Relaxed structures: F-43m ZnSe(110) on P4/nmm Bi2OS2(001)

2 cells of ZnSe(110) on 3 of Bi2OS2(001), with [1-10] along [100]; the film is strained by +5.0% and −1.0% in the plane and −1.8% along its normal. The learned potential PET-MAD placed the film on the substrate, for up to three pairs of terminations. DFT then relaxed up to 6 Å on each side of the interface, with the rest of the substrate held and the rest of the film rigid, and the same atoms of each slab alone.

The interface (24 Bi, 12 O, 24 S, 20 Se and 20 Zn atoms), relaxed in r2SCAN+rVV10:
100
Lattice="3.9508 0 0 0 11.8525 0 0 0 60.48" pbc="T T F"
S 0.004 1.98 7.61
S 0.004 5.93 7.61
S 0.004 9.881 7.61
Bi 1.967 0.002 7.953
Bi 1.967 3.952 7.953
Bi 1.967 7.903 7.953
S 1.976 0.002 10.439
S 1.976 3.952 10.439
S 1.976 7.903 10.439
Bi 0 1.975 11.774
Bi 0 5.926 11.774
Bi 0 9.877 11.774
O 0 0 13.028
O 1.975 1.975 13.028
O 0 3.951 13.028
O 1.975 5.926 13.028
O 0 7.902 13.028
O 1.975 9.877 13.028
Bi 1.975 0 14.283
Bi 1.975 3.951 14.283
Bi 1.975 7.902 14.283
S 0 1.975 15.635
S 0 5.926 15.635
S 0 9.877 15.635
Bi 0 1.975 18.138
Bi 0 5.926 18.138
Bi 0 9.877 18.138
S 1.975 0 18.5
S 1.975 3.951 18.5
S 1.975 7.902 18.5
S 0 1.975 21.477
S 0 5.926 21.477
S 0 9.877 21.477
Bi 1.975 0 21.839
Bi 1.975 3.951 21.839
Bi 1.975 7.902 21.839
S 1.975 0 24.342
S 1.975 3.951 24.342
S 1.975 7.902 24.342
Bi 0 1.975 25.694
Bi 0 5.926 25.694
Bi 0 9.877 25.694
O 0 0 26.948
O 1.975 1.975 26.948
O 0 3.951 26.948
O 1.975 5.926 26.948
O 0 7.902 26.948
O 1.975 9.877 26.948
Bi 1.975 0 28.204
Bi 1.975 3.951 28.204
Bi 1.975 7.902 28.204
S 0 9.939 29.485
S 0 1.983 29.557
S 0 5.816 29.619
S 1.976 7.952 31.813
Bi 0 9.864 31.961
Bi 0 1.901 32.079
Bi 0 6 32.109
S 1.976 0.006 32.443
S 1.976 4.052 32.726
Zn 1.977 3.494 35.114
Se 3.95 8.078 35.063
Se 0.001 2.113 35.198
Zn 1.975 9.253 35.669
Se 1.976 5.144 36.982
Zn 0 6.592 37.043
Zn 0.001 0.717 37.129
Se 1.976 11.099 37.159
Zn 1.975 3.692 38.996
Se 0 8.085 39.029
Se 3.95 2.214 39.072
Zn 1.976 9.555 39.087
Zn 3.95 0.695 40.999
Se 1.974 5.149 40.999
Zn 3.95 6.621 40.999
Se 1.974 11.075 40.999
Se 3.95 2.186 42.959
Zn 1.975 3.658 42.959
Se 3.95 8.112 42.959
Zn 1.975 9.584 42.959
Zn 3.95 0.695 44.92
Se 1.974 5.149 44.919
Zn 3.95 6.621 44.92
Se 1.974 11.075 44.919
Se 3.95 2.186 46.88
Zn 1.975 3.658 46.88
Se 3.95 8.112 46.88
Zn 1.975 9.584 46.88
Zn 0.002 0.687 48.812
Zn 0.002 6.614 48.812
Se 1.976 5.133 48.85
Se 1.976 11.059 48.85
Se 0 2.187 50.785
Se 0 8.113 50.785
Zn 1.978 3.665 50.868
Zn 1.978 9.591 50.868
Zn 3.948 0.282 52.242
Zn 3.948 6.209 52.242
Se 1.974 5.047 52.873
Se 1.974 10.973 52.873

The strained slab of F-43m ZnSe(110) alone (20 Se and 20 Zn atoms), relaxed in r2SCAN+rVV10:
40
Lattice="3.9508 0 0 0 11.8525 0 0 0 32" pbc="T T F"
Se 3.947 2.078 7.066
Se 3.945 8.005 7.066
Zn 1.97 3.238 7.697
Zn 1.969 9.165 7.698
Zn 0 0.697 9.07
Zn 0 6.623 9.071
Se 1.973 5.144 9.155
Se 1.972 11.071 9.155
Se 3.95 2.163 11.09
Zn 1.976 3.644 11.128
Se 3.949 8.09 11.09
Zn 1.975 9.571 11.128
Zn 3.948 0.692 13.06
Se 1.972 5.147 13.06
Zn 3.948 6.619 13.06
Se 1.972 11.073 13.06
Se 3.947 2.183 15.02
Zn 1.973 3.656 15.021
Se 3.947 8.11 15.02
Zn 1.973 9.582 15.021
Zn 3.948 0.692 16.981
Se 1.972 5.147 16.981
Zn 3.948 6.619 16.981
Se 1.972 11.073 16.981
Se 3.947 2.183 18.941
Zn 1.973 3.656 18.941
Se 3.947 8.11 18.941
Zn 1.973 9.582 18.941
Zn 3.95 0.685 20.873
Se 1.973 5.13 20.911
Zn 3.95 6.611 20.873
Se 1.973 11.056 20.911
Se 3.948 2.184 22.846
Se 3.948 8.111 22.846
Zn 1.975 3.663 22.93
Zn 1.975 9.589 22.93
Zn 3.945 0.28 24.303
Zn 3.945 6.206 24.303
Se 1.972 5.045 24.934
Se 1.972 10.971 24.934
